Relaxed crystal structures

HgCdS2 (P3m1), relaxed in r2SCAN:
{"group": "P3m1", "cell": {"a": 4.181, "c": 6.795}, "sites": [["Hg", "1a", 0, 0, 0], ["Cd", "1b", "1/3", "2/3", 0.497], ["S", "1a", 0, 0, 0.3785], ["S", "1b", "1/3", "2/3", 0.8733]]}

ZnFeS2 (P3m1), relaxed in r2SCAN:
{"group": "P3m1", "cell": {"a": 3.787, "c": 6.278}, "sites": [["Zn", "1a", 0, 0, 0], ["Fe", "1b", "1/3", "2/3", 0.4978], ["S", "1a", 0, 0, 0.3728], ["S", "1b", "1/3", "2/3", 0.8711]]}

ZnCoS2 (P3m1), relaxed in r2SCAN:
{"group": "P3m1", "cell": {"a": 3.755, "c": 6.202}, "sites": [["Zn", "1a", 0, 0, 0], ["Co", "1b", "1/3", "2/3", 0.4962], ["S", "1a", 0, 0, 0.3774], ["S", "1b", "1/3", "2/3", 0.8673]]}

CuFeS2 (Cm), relaxed in r2SCAN:
{"group": "Cm", "cell": {"a": 6.404, "b": 11.157, "c": 6.423, "beta": 109.25}, "sites": [["Cu", "2a", 0, 0, 0], ["Fe", "4b", -0.0117, 0.3316, -0.0033], ["Fe", "2a", 0.4861, 0, 0.4877], ["Cu", "4b", 0.4927, 0.3333, 0.492], ["S", "2a", 0.1176, 0, 0.3728], ["S", "4b", 0.1145, 0.3353, 0.3658], ["S", "2a", 0.6181, 0, 0.8646], ["S", "4b", 0.6166, 0.3307, 0.8688]]}

LiFeS2 (Cm), relaxed in r2SCAN:
{"group": "Cm", "cell": {"a": 6.558, "b": 11.667, "c": 6.48, "beta": 106.65}, "sites": [["Li", "2a", 0, 0, 0], ["Fe", "4b", 0.9896, 0.3342, 0.9995], ["Fe", "2a", 0.4701, 0, 0.4826], ["Li", "4b", 0.4905, 0.3312, 0.4898], ["S", "2a", 0.1239, 0, 0.3804], ["S", "4b", 0.102, 0.346, 0.3551], ["S", "2a", 0.5951, 0, 0.8534], ["S", "4b", 0.6353, 0.3171, 0.8844]]}

LiFeS2 (Cm), relaxed in r2SCAN:
{"group": "Cm", "cell": {"a": 6.661, "b": 11.593, "c": 6.201, "beta": 90.14}, "sites": [["Li", "2a", 0, 0, 0], ["Fe", "4b", 1.0004, 0.3325, 0.0008], ["Fe", "2a", 0.3337, 0, 0.4859], ["Li", "4b", 0.3382, 0.3337, 0.4887], ["S", "2a", 0.0199, 0, 0.3883], ["S", "4b", 0.9924, 0.3436, 0.3565], ["S", "2a", 0.3591, 0, 0.8555], ["S", "4b", 0.3173, 0.3181, 0.8863]]}

NaFeS2 (Cm), relaxed in r2SCAN:
{"group": "Cm", "cell": {"a": 6.771, "b": 12.471, "c": 6.355, "beta": 92.68}, "sites": [["Na", "2a", 0, 0, 0], ["Fe", "4b", 0.9632, 0.3381, -0.0227], ["Fe", "2a", 0.3807, 0, 0.4731], ["Na", "4b", 0.358, 0.3206, 0.5346], ["S", "2a", 0.0597, 0, 0.4417], ["S", "4b", 0.0034, 0.3551, 0.3174], ["S", "2a", 0.5377, 0, 0.8095], ["S", "4b", 0.6552, 0.294, 0.8686]]}
